Relaxed crystal structures

Ca2BN2F (Pnma), relaxed in r2SCAN:
{"group": "Pnma", "cell": {"a": 9.151, "b": 3.649, "c": 9.948}, "sites": [["Ca", "4c", 0.0255, 0.25, 0.1568], ["Ca", "4c", 0.1755, 0.25, 0.5261], ["B", "4c", 0.2355, 0.25, 0.8246], ["N", "4c", 0.1533, 0.25, 0.9368], ["N", "4c", 0.3215, 0.25, 0.7178], ["F", "4c", 0.4593, 0.25, 0.105]]}

Ba8SrB6N12 (Pm-3m), relaxed in r2SCAN:
{"group": "Pm-3m", "cell": {"a": 7.973}, "sites": [["Ba", "8g", 0.2619, 0.2619, 0.2619], ["Sr", "1a", 0, 0, 0], ["B", "3c", 0, 0.5, 0.5], ["B", "3d", 0.5, 0, 0], ["N", "6e", 0.3306, 0, 0], ["N", "6f", 0.1681, 0.5, 0.5]]}

RbBSe3 (P21/c), relaxed in r2SCAN:
{"group": "P2_1/c", "cell": {"a": 7.354, "b": 12.498, "c": 6.225, "beta": 104.51}, "sites": [["Rb", "4e", 0.2422, 0.0774, 0.2939], ["B", "4e", 0.2034, 0.7308, 0.1884], ["Se", "4e", 0.0435, 0.6949, 0.8772], ["Se", "4e", 0.302, 0.5903, 0.3428], ["Se", "4e", 0.4409, 0.6792, 0.681]]}

K2B2S7 (C2/c), relaxed in r2SCAN:
{"group": "C2/c", "cell": {"a": 14.943, "b": 6.846, "c": 11.811, "beta": 123.06}, "sites": [["K", "8f", 0.1012, 0.2307, 0.0228], ["B", "8f", 0.1164, 0.2756, 0.3512], ["S", "4e", 0, 0.4552, 0.25], ["S", "8f", 0.0773, 0.02, 0.2704], ["S", "8f", 0.1368, 0.2943, 0.5253], ["S", "8f", 0.2305, 0.3769, 0.3408]]}
